Relaxed structures: P63/mmc Zr(0001) on Pm-3m NbIr3(111)

3 cells of Zr(0001) on 1 of NbIr3(111), with [01-10] along [10-1]; the film is strained by −1.9% and −1.9% in the plane and +1.3% along its normal. The learned potential PET-MAD placed the film on the substrate, for up to three pairs of terminations. DFT then relaxed up to 6 Å on each side of the interface, with the rest of the substrate held and the rest of the film rigid, and the same atoms of each slab alone.

The interface (Ir18Nb6Zr15), relaxed in r2SCAN+rVV10:
39
Lattice="5.4981 0 0 -2.7491 4.7615 0 0 0 38.4" pbc="T T F"
Ir 0.002 1.622 7.292
Nb 2.752 1.585 7.274
Ir -1.345 3.947 7.294
Ir 1.343 3.946 7.292
Nb -0.004 3.176 9.418
Ir 1.377 0.796 9.467
Ir 4.12 0.794 9.465
Ir 2.748 3.171 9.465
Nb 0 0 11.72
Ir 2.749 0 11.72
Ir -1.375 2.381 11.72
Ir 1.375 2.381 11.72
Nb 2.75 1.591 13.912
Ir 0 1.592 13.97
Ir -1.37 3.965 13.966
Ir 1.367 3.964 13.967
Ir 1.381 0.794 16.202
Ir 4.115 0.79 16.189
Ir 2.741 3.176 16.183
Nb -0.015 3.147 16.267
Nb 0.031 0.051 18.326
Ir 4.021 2.33 18.488
Ir 1.395 2.369 18.504
Ir 0.017 4.693 18.494
Zr 2.449 1.088 20.823
Zr -0.281 2.68 20.763
Zr 2.409 4.165 21.012
Zr 0.587 1.043 23.408
Zr 3.344 2.578 23.437
Zr 0.544 4.181 23.434
Zr 2.424 1.038 26.07
Zr -0.326 2.625 26.07
Zr 2.424 4.212 26.07
Zr 0.588 1.034 28.693
Zr 3.337 2.621 28.693
Zr 0.588 4.208 28.693
Zr 2.42 1.035 31.149
Zr -0.329 2.622 31.149
Zr 2.42 4.209 31.149

The strained slab of P63/mmc Zr(0001) alone (Zr15), relaxed in r2SCAN+rVV10:
15
Lattice="5.4981 0 0 -2.7491 4.7615 0 0 0 24" pbc="T T F"
Zr 2.396 0.989 6.9
Zr -0.35 2.586 6.906
Zr 2.389 4.167 6.91
Zr 0.558 0.999 9.346
Zr 3.304 2.582 9.348
Zr 0.553 4.175 9.349
Zr 2.396 0.996 12.004
Zr -0.353 2.583 12.004
Zr 2.396 4.17 12.004
Zr 0.56 0.992 14.627
Zr 3.31 2.579 14.627
Zr 0.561 4.166 14.627
Zr 2.392 0.993 17.083
Zr -0.357 2.58 17.083
Zr 2.392 4.167 17.083
